Relaxed surfaces of Sc2S3 (C2/m)

Miller indices refer to the conventional cell with roughly a = 19.5 Å, b = 3.7 Å, c = 11.0 Å, beta = 124.1°. A slab's termination, or an adsorbate's site, needn't be the most stable one. Unless it was free, the lattice is the bulk crystal's, which may come from another functional.

A (20-1) slab (18 S and 12 Sc atoms), relaxed in r2SCAN:
30
Lattice="3.7105 0 0 1.8553 9.7243 0 0 0 31.8329" pbc="T T F"
S 3.711 5.119 7.449
Sc 1.855 6.761 8.013
S 3.711 8.416 8.436
S 1.855 2.537 9.533
Sc 3.711 4.135 9.698
S 1.855 6.074 10.455
Sc 3.711 8.001 10.894
S 1.855 9.711 11.441
Sc 1.855 1.72 11.906
S 3.711 3.56 12.401
Sc 1.855 5.509 13.127
S 3.711 7.109 13.258
S 1.855 1.246 14.419
Sc 3.711 2.957 15.123
S 1.855 4.618 15.392
S 1.855 8.232 16.441
Sc 1.855 0.169 16.71
S 3.711 1.879 17.414
S 3.711 5.741 18.575
Sc 1.855 7.341 18.705
S 3.711 9.289 19.432
Sc 3.711 1.405 19.927
S 1.855 3.138 20.392
Sc 3.711 4.849 20.939
S 1.855 6.775 21.378
Sc 3.711 8.715 22.135
S 3.711 0.589 22.3
S 3.711 4.434 23.397
Sc 1.855 6.089 23.82
S 3.711 7.73 24.384

A (100) slab (36 S and 24 Sc atoms), relaxed in r2SCAN:
60
Lattice="7.4211 0 0 0 11.1189 0 0 0 30.6642" pbc="T T F"
S 1.855 5.544 7.706
S 3.726 8.539 8.447
S 7.406 8.539 8.447
S 1.855 0.624 9.194
S 5.566 0.586 9.214
Sc 0.208 6.178 9.246
Sc 3.503 6.178 9.246
Sc 1.855 9.402 9.815
Sc 5.566 9.333 9.868
S 3.746 3.853 10.252
S 7.386 3.853 10.252
Sc 3.721 1.365 10.716
Sc 7.41 1.365 10.716
S 5.566 6.838 10.972
S 1.855 6.881 11.044
S 0.007 9.955 11.832
S 3.704 9.955 11.832
Sc 1.855 4.277 12.066
Sc 5.566 4.318 12.062
S 1.855 1.808 12.512
S 5.566 1.811 12.525
Sc 3.731 7.431 12.959
Sc 7.4 7.431 12.959
S 0.012 5.064 13.56
S 3.698 5.064 13.56
Sc 1.855 10.623 13.637
Sc 5.566 10.646 13.63
S 1.855 8.241 14.341
S 5.566 8.257 14.362
S 0.001 0.136 15.332
S 3.709 0.136 15.332
S 1.855 3.149 16.323
S 5.566 3.134 16.302
Sc 5.566 0.744 17.034
Sc 1.855 0.767 17.028
S 0.012 6.327 17.104
S 3.698 6.327 17.104
Sc 3.731 3.959 17.705
Sc 7.4 3.959 17.705
S 5.566 9.58 18.139
S 1.855 9.582 18.152
Sc 1.855 7.114 18.598
Sc 5.566 7.072 18.602
S 0.007 1.436 18.832
S 3.704 1.436 18.832
S 1.855 4.509 19.62
S 5.566 4.553 19.693
Sc 3.721 10.026 19.949
Sc 7.41 10.026 19.949
S 3.746 7.537 20.412
S 7.386 7.537 20.412
Sc 1.855 1.988 20.85
Sc 5.566 2.057 20.796
Sc 0.208 5.212 21.418
Sc 3.503 5.212 21.418
S 5.566 10.804 21.45
S 1.855 10.766 21.471
S 3.726 2.851 22.217
S 7.406 2.851 22.217
S 1.855 5.847 22.958
